Relaxed structures from a DFT study of Be on In's site at the P core of the 30° Shockley partial in InP (F-43m)

They can include metastable forms and reference structures, such as a clean host or a free molecule. Learned potentials proposed many of the starting structures, and made any amorphous part.

The defect in the dipole's cell (BeIn287P288, charge -1), relaxed in r2SCAN:
576
Lattice="22.3452 -20.4671 0.9988 21.172 20.4671 -0.9253 0 0 16.707" pbc="T T T"
P 13.009 9.788 -0.407
In 27.549 7.224 -0.257
P 27.516 9.779 -0.256
In 15.437 10.63 -0.276
In 29.909 10.658 -0.342
P 17.894 6.385 -0.229
P 25.143 6.374 -0.196
In 20.313 7.227 -0.194
P 20.29 9.784 -0.207
In 22.706 10.634 -0.204
P 15.472 13.193 -0.249
P 22.714 13.19 -0.163
In 17.898 14.043 -0.171
In 25.124 14.045 -0.205
In 25.215 3.819 -0.137
P 17.977 16.601 -0.076
P 25.192 16.598 -0.129
In 20.405 17.468 -0.056
In 15.83 0.43 0.023
In 22.932 0.412 0.021
P 13.502 -0.496 0.107
In 27.993 -2.98 0.233
P 11.065 -3.975 0.264
In 13.431 -3.059 0.257
P 30.53 -7.229 0.391
P 32.978 -3.74 0.368
In 11.158 -6.477 0.463
In 32.951 -6.321 0.483
P 8.74 -7.278 0.621
In 6.44 -3.028 0.667
In 35.421 -2.926 0.85
P 6.405 -0.457 0.842
In 4.082 0.459 0.983
P 42.969 -0.439 1.101
In 40.575 0.425 1.17
P 4.419 2.997 1.243
P 35.622 -0.394 1.283
In 6.879 3.806 1.298
P 6.928 6.371 1.418
In 35.924 3.891 1.52
P 9.973 -0.686 1.558
P 35.965 6.443 1.561
In 9.363 7.198 1.614
P 11.89 2.909 1.715
P 33.52 3.126 1.688
In 31.146 7.294 1.703
P 31.127 9.837 1.731
In 11.797 10.671 1.663
In 14.295 3.817 1.842
P 14.244 6.378 1.761
P 28.762 6.388 1.826
In 16.668 7.226 1.849
P 16.657 9.785 1.823
In 26.314 10.63 1.839
In 28.824 3.828 1.886
P 21.522 6.374 1.902
In 23.935 7.223 1.892
P 23.905 9.778 1.883
In 19.079 10.634 1.88
P 19.102 13.193 1.92
P 26.308 13.182 1.876
In 21.52 14.047 1.934
P 31.262 -0.454 1.976
P 19.176 2.972 1.951
P 26.425 2.969 1.955
In 21.589 3.818 1.966
P 21.596 16.605 2.024
In 24.019 17.465 1.982
P 24.17 -0.443 2.107
In 12.221 0.382 2.103
In 19.328 0.42 2.129
In 26.57 0.414 2.069
P 16.927 -0.429 2.176
P 19.532 -17.481 2.3
In 21.941 -16.62 2.251
P 22.006 -14.061 2.337
In 24.423 -13.213 2.342
In 21.988 -6.393 2.339
P 21.919 -3.838 2.262
In 17.051 -2.985 2.282
In 24.333 -2.994 2.269
In 33.508 0.66 2.332
In 17.197 -13.19 2.4
P 24.444 -10.652 2.373
P 17.197 -10.636 2.429
In 19.604 -9.792 2.377
In 26.866 -9.811 2.417
P 26.855 -7.25 2.384
P 19.577 -7.236 2.359
In 14.735 -6.394 2.446
P 14.65 -3.842 2.374
P 29.231 -3.839 2.355
In 9.978 -3.144 2.405
In 31.652 -2.951 2.392
In 29.278 -6.397 2.459
P 31.729 -10.689 2.56
In 12.362 -9.785 2.556
P 12.332 -7.233 2.587
P 34.166 -7.219 2.599
In 7.539 -6.433 2.713
In 36.602 -6.399 2.827
P 7.566 -3.888 2.77
In 7.849 0.396 2.762
P 36.665 -3.839 2.92
In 39.115 -3.007 3.018
P 2.99 -0.441 3.094
P 39.372 -0.457 3.239
In 0.602 0.431 3.16
In 36.981 0.378 3.354
P 8.145 2.903 3.375
P 37.097 2.964 3.574
In 10.594 3.715 3.742
P 10.586 6.303 3.726
In 34.767 7.285 3.664
In 32.379 3.988 3.805
P 32.342 6.516 3.795
In 13.001 7.21 3.831
P 13.008 9.786 3.771
In 29.925 10.662 3.832
In 27.555 7.237 3.916
P 27.523 9.791 3.919
In 15.434 10.637 3.901
P 15.461 13.201 3.929
P 15.521 2.967 3.969
P 30.033 2.969 3.962
In 17.947 3.813 4.025
In 25.213 3.821 4.036
P 17.886 6.372 3.95
P 25.15 6.377 3.978
In 20.306 7.221 3.986
P 20.288 9.78 3.97
In 22.704 10.634 3.975
P 22.721 13.193 4.014
In 17.889 14.043 4.01
In 25.133 14.052 3.978
In 30.121 0.389 4.104
P 22.81 2.968 4.061
P 17.959 16.601 4.112
P 25.204 16.613 4.061
In 20.386 17.463 4.122
P 27.73 -0.452 4.195
P 20.57 -0.439 4.202
In 15.636 0.418 4.228
In 22.964 0.415 4.185
P 23.138 -17.476 4.336
In 25.562 -16.618 4.338
In 20.694 -2.992 4.34
In 18.318 -16.626 4.398
P 25.632 -14.059 4.433
In 20.795 -13.208 4.431
P 23.203 -7.243 4.436
In 18.364 -6.391 4.448
P 18.287 -3.837 4.367
P 25.558 -3.848 4.377
In 27.979 -2.995 4.418
P 13.197 -0.44 4.35
P 18.386 -14.063 4.476
In 28.06 -13.219 4.496
P 28.094 -10.653 4.515
P 20.809 -10.647 4.465
In 15.991 -9.792 4.527
In 23.224 -9.801 4.457
P 15.962 -7.241 4.518
In 25.624 -6.404 4.461
P 32.993 -3.728 4.542
In 13.454 -2.994 4.469
P 13.587 -10.636 4.616
In 30.521 -9.799 4.628
P 30.535 -7.224 4.567
In 11.111 -6.353 4.674
In 32.956 -6.312 4.658
P 11.038 -3.769 4.671
P 8.73 -7.257 4.799
In 6.453 -3.003 4.898
In 35.463 -2.969 5.022
P 6.758 -0.442 4.98
In 4.313 0.42 5.129
In 33.596 0.654 5.131
P 42.891 -0.443 5.289
In 40.501 0.427 5.371
P 4.453 2.977 5.411
P 35.843 -0.471 5.486
In 6.894 3.804 5.456
P 6.937 6.371 5.582
In 35.95 3.905 5.679
P 35.969 6.457 5.743
In 9.367 7.202 5.783
In 11.798 10.674 5.838
P 11.839 2.881 5.926
P 33.565 3.105 5.863
P 14.229 6.358 5.944
In 31.137 7.301 5.902
P 31.125 9.842 5.915
In 14.268 3.791 6.032
In 28.812 3.832 6.03
P 28.755 6.391 6
In 16.656 7.215 6.025
P 16.651 9.777 5.997
In 26.313 10.622 6.018
P 19.186 2.973 6.126
P 26.414 2.968 6.129
In 21.598 3.819 6.142
P 21.526 6.374 6.078
In 23.938 7.22 6.066
P 23.903 9.776 6.06
In 19.074 10.627 6.056
P 19.1 13.186 6.093
P 26.301 13.174 6.061
In 21.517 14.044 6.109
P 31.469 -0.38 6.179
P 21.586 16.603 6.195
In 24 17.476 6.16
P 16.954 -0.437 6.274
P 24.141 -0.448 6.298
In 19.349 0.422 6.264
In 26.532 0.414 6.269
In 21.928 -16.618 6.429
P 21.906 -3.838 6.446
In 24.323 -2.998 6.449
P 19.516 -17.48 6.476
P 22.001 -14.058 6.513
In 24.417 -13.202 6.518
P 24.446 -10.643 6.548
P 19.57 -7.232 6.544
In 21.983 -6.394 6.52
P 14.69 -3.853 6.537
P 29.259 -3.816 6.528
In 17.082 -2.991 6.454
In 17.202 -13.183 6.577
P 17.194 -10.629 6.614
In 19.603 -9.789 6.558
In 26.87 -9.802 6.595
P 26.866 -7.239 6.56
In 14.747 -6.407 6.609
In 29.291 -6.379 6.635
In 31.682 -2.905 6.568
In 12.096 0.391 6.559
P 31.731 -10.688 6.734
In 12.37 -9.812 6.709
P 12.349 -7.265 6.71
P 34.165 -7.217 6.776
In 7.532 -6.452 6.91
In 9.932 -3.115 6.934
In 36.601 -6.401 7.018
P 7.529 -3.907 6.999
P 36.657 -3.843 7.128
In 39.101 -2.993 7.209
P 3.017 -0.427 7.185
In 7.69 0.436 7.224
In 0.621 0.433 7.276
P 39.318 -0.44 7.462
In 36.925 0.454 7.606
P 8.095 2.96 7.579
P 9.933 -0.641 7.756
P 37.1 3.011 7.761
In 34.755 7.298 7.847
In 10.563 3.74 7.944
P 10.577 6.322 7.906
P 13.009 9.791 7.947
In 32.364 3.908 7.953
P 32.35 6.462 7.964
In 12.998 7.216 8.01
In 29.909 10.649 8.017
P 15.552 2.974 8.142
P 29.998 3.002 8.128
P 17.894 6.387 8.125
In 27.549 7.221 8.099
P 20.288 9.783 8.147
P 27.514 9.776 8.099
In 15.438 10.632 8.079
P 15.473 13.194 8.106
In 30.173 0.453 8.208
P 22.808 2.965 8.243
In 17.963 3.834 8.197
In 25.215 3.817 8.217
P 25.142 6.372 8.158
In 20.314 7.227 8.161
In 22.702 10.63 8.153
P 22.706 13.186 8.194
In 17.899 14.044 8.185
In 25.115 14.037 8.161
P 25.145 16.592 8.244
P 27.779 -0.435 8.341
P 17.981 16.602 8.281
In 20.411 17.468 8.307
P 20.525 -0.434 8.39
In 15.848 0.437 8.386
In 22.93 0.411 8.374
P 23.143 -17.476 8.502
In 25.568 -16.619 8.498
P 25.57 -3.84 8.549
In 20.681 -2.987 8.525
P 13.515 -0.485 8.491
In 18.332 -16.617 8.583
P 25.635 -14.06 8.599
In 20.799 -13.205 8.61
P 20.815 -10.646 8.639
In 23.229 -9.799 8.635
P 23.211 -7.241 8.61
In 18.349 -6.386 8.632
In 25.631 -6.397 8.636
P 18.27 -3.829 8.568
In 27.992 -2.98 8.585
P 18.391 -14.057 8.654
In 28.065 -13.228 8.666
P 28.094 -10.66 8.69
In 15.975 -9.785 8.71
P 15.941 -7.229 8.71
P 30.531 -7.229 8.744
P 32.98 -3.74 8.721
In 13.534 -3.043 8.663
P 13.562 -10.611 8.815
In 30.52 -9.804 8.804
In 32.952 -6.321 8.836
In 11.179 -6.552 8.862
P 11.209 -4.037 8.903
P 8.739 -7.28 8.98
In 6.368 -3.009 9.104
In 35.423 -2.926 9.202
P 6.402 -0.443 9.222
In 4.07 0.463 9.348
P 42.971 -0.439 9.455
In 40.576 0.424 9.523
P 35.623 -0.394 9.635
P 4.412 3.001 9.6
In 6.866 3.826 9.66
P 6.925 6.386 9.774
In 35.925 3.89 9.872
P 35.966 6.441 9.913
P 9.979 -0.658 10.002
P 33.52 3.126 10.042
In 9.363 7.201 9.971
In 11.797 10.672 10.018
P 11.89 2.92 10.073
P 14.245 6.382 10.117
In 31.146 7.296 10.059
P 31.128 9.841 10.091
In 14.298 3.822 10.199
In 28.825 3.829 10.241
P 28.762 6.39 10.182
In 16.669 7.228 10.205
In 23.936 7.225 10.247
P 16.658 9.787 10.178
P 23.907 9.78 10.238
In 19.08 10.635 10.236
In 26.317 10.633 10.196
P 26.313 13.186 10.234
P 31.262 -0.454 10.329
P 19.179 2.973 10.307
P 26.425 2.97 10.31
In 21.591 3.82 10.321
P 21.524 6.376 10.257
P 19.103 13.194 10.276
In 21.521 14.048 10.295
In 26.571 0.415 10.423
P 21.599 16.606 10.392
In 24.024 17.465 10.378
P 16.936 -0.429 10.538
P 24.17 -0.443 10.46
In 12.239 0.405 10.498
In 19.335 0.422 10.485
In 21.941 -16.62 10.605
P 21.92 -3.837 10.614
In 24.334 -2.994 10.621
P 19.533 -17.482 10.653
P 22.007 -14.061 10.689
In 24.424 -13.213 10.695
P 24.445 -10.653 10.725
In 19.605 -9.792 10.73
P 26.856 -7.251 10.737
P 19.578 -7.236 10.712
In 21.989 -6.393 10.692
P 29.231 -3.839 10.707
In 17.063 -2.984 10.666
In 31.652 -2.951 10.745
In 33.509 0.659 10.685
In 17.197 -13.19 10.752
P 17.197 -10.636 10.781
In 26.867 -9.812 10.771
In 14.728 -6.392 10.812
In 29.278 -6.397 10.812
P 14.664 -3.838 10.801
P 31.729 -10.687 10.915
In 12.363 -9.78 10.94
P 12.328 -7.228 11.012
P 34.166 -7.218 10.953
In 9.996 -3.11 10.96
In 7.545 -6.428 11.084
P 7.573 -3.882 11.141
In 36.603 -6.398 11.182
In 7.836 0.416 11.158
P 36.665 -3.838 11.274
In 39.115 -3.007 11.373
P 2.984 -0.439 11.458
In 0.597 0.432 11.517
P 39.373 -0.457 11.592
In 36.982 0.377 11.706
P 8.139 2.923 11.729
P 37.098 2.962 11.925
In 34.771 7.277 12.019
In 10.595 3.713 12.111
P 10.586 6.303 12.081
P 32.343 6.515 12.149
P 13.008 9.785 12.126
In 32.379 3.987 12.158
In 13 7.209 12.189
In 29.93 10.682 12.192
P 15.52 2.964 12.323
P 30.033 2.968 12.316
P 17.888 6.373 12.304
P 25.153 6.383 12.332
In 20.308 7.224 12.34
In 27.558 7.246 12.272
P 20.294 9.783 12.324
P 27.531 9.801 12.275
In 15.434 10.636 12.256
In 22.71 10.639 12.332
P 15.46 13.201 12.283
In 25.147 14.063 12.344
P 22.813 2.971 12.416
In 17.945 3.814 12.38
In 25.216 3.826 12.39
P 22.733 13.199 12.371
In 17.888 14.043 12.365
P 25.261 16.621 12.435
P 27.73 -0.452 12.548
In 22.969 0.418 12.54
In 30.121 0.389 12.457
P 17.956 16.601 12.468
In 20.381 17.463 12.482
P 20.576 -0.438 12.558
In 15.639 0.413 12.589
P 23.136 -17.475 12.692
In 25.56 -16.616 12.698
P 18.306 -3.84 12.735
P 25.559 -3.848 12.729
In 20.707 -2.991 12.698
P 13.211 -0.446 12.717
In 18.319 -16.627 12.75
P 18.388 -14.064 12.828
P 25.631 -14.057 12.789
In 20.796 -13.209 12.784
P 20.81 -10.648 12.817
In 23.225 -9.802 12.81
P 23.205 -7.243 12.788
In 18.367 -6.394 12.803
In 25.625 -6.404 12.815
In 27.98 -2.995 12.77
In 28.06 -13.22 12.86
P 28.093 -10.654 12.872
In 15.996 -9.793 12.882
P 15.967 -7.245 12.874
P 30.534 -7.223 12.92
P 32.992 -3.728 12.895
In 13.363 -3.011 12.872
P 13.597 -10.649 12.98
In 30.52 -9.798 12.983
In 32.955 -6.312 13.012
In 11.088 -6.24 13.081
P 8.739 -7.24 13.164
P 10.928 -3.66 13.293
In 6.541 -3.017 13.33
P 6.742 -0.442 13.344
In 35.462 -2.969 13.374
In 4.311 0.421 13.493
In 33.596 0.652 13.483
P 42.886 -0.443 13.645
In 40.498 0.428 13.726
P 35.844 -0.471 13.84
P 4.453 2.979 13.768
In 6.901 3.79 13.829
P 6.939 6.362 13.942
In 35.952 3.899 14.033
P 35.974 6.448 14.096
In 9.367 7.2 14.139
P 33.565 3.103 14.216
In 11.796 10.673 14.192
P 11.825 2.837 14.28
P 14.224 6.342 14.297
In 31.138 7.304 14.255
P 31.127 9.843 14.268
In 14.249 3.767 14.385
In 28.812 3.833 14.383
P 21.532 6.381 14.431
P 28.756 6.392 14.354
In 16.65 7.208 14.378
In 23.945 7.234 14.42
P 16.65 9.772 14.35
P 23.922 9.792 14.414
In 19.073 10.625 14.409
In 26.332 10.656 14.371
P 19.102 13.185 14.446
P 26.349 13.212 14.416
P 31.469 -0.381 14.533
P 19.189 2.976 14.479
P 26.416 2.97 14.483
In 21.6 3.824 14.496
In 21.52 14.045 14.461
P 21.594 16.603 14.548
In 24.013 17.47 14.511
P 16.962 -0.438 14.63
In 19.353 0.423 14.619
In 26.534 0.415 14.623
P 24.143 -0.447 14.653
P 19.515 -17.479 14.83
In 21.926 -16.617 14.784
P 21.916 -3.839 14.802
In 17.075 -2.992 14.807
In 24.33 -2.997 14.804
P 22.001 -14.058 14.867
In 17.204 -13.186 14.93
In 24.416 -13.202 14.874
P 24.446 -10.643 14.902
In 19.607 -9.791 14.912
P 19.576 -7.236 14.897
P 26.866 -7.239 14.915
In 21.987 -6.394 14.874
P 14.691 -3.856 14.891
P 29.258 -3.816 14.882
In 31.682 -2.906 14.922
In 12.005 0.311 14.9
P 17.199 -10.633 14.967
In 26.87 -9.801 14.95
In 14.743 -6.405 14.961
In 29.29 -6.379 14.988
P 31.73 -10.689 15.088
In 12.368 -9.805 15.057
P 12.349 -7.265 15.056
P 34.164 -7.218 15.129
In 7.575 -6.346 15.268
In 36.599 -6.401 15.371
P 7.82 -3.813 15.359
Be 9.908 -3.103 15.364
P 36.653 -3.843 15.482
P 3.008 -0.431 15.539
In 39.095 -2.993 15.562
In 0.618 0.434 15.631
In 7.764 0.38 15.566
P 39.316 -0.44 15.817
P 8.116 2.921 15.935
P 9.916 -0.901 16.013
In 36.924 0.454 15.961
P 37.099 3.01 16.117
In 34.757 7.291 16.196
In 10.568 3.735 16.29
In 32.365 3.906 16.306
P 10.579 6.318 16.258
P 32.351 6.459 16.315
In 12.998 7.213 16.361
P 15.548 2.969 16.493
P 29.998 3.001 16.481
In 17.959 3.831 16.548
In 30.174 0.453 16.562
P 22.808 2.966 16.596
P 20.527 -0.433 16.744
P 27.78 -0.436 16.695
P 23.143 -17.475 16.856
In 18.331 -16.618 16.938
In 25.569 -16.62 16.853
P 18.28 -3.832 16.911
P 25.572 -3.839 16.905
In 20.686 -2.986 16.877
P 18.391 -14.057 17.009
P 25.634 -14.06 16.954
In 20.799 -13.205 16.965
In 28.066 -13.231 17.022
P 28.094 -10.663 17.045
P 20.816 -10.646 16.995
In 23.23 -9.799 16.99
P 23.212 -7.241 16.966
In 18.352 -6.388 16.982
In 25.631 -6.397 16.99
In 15.979 -9.789 17.06
P 15.947 -7.235 17.056
P 13.568 -10.621 17.154
In 30.519 -9.804 17.157
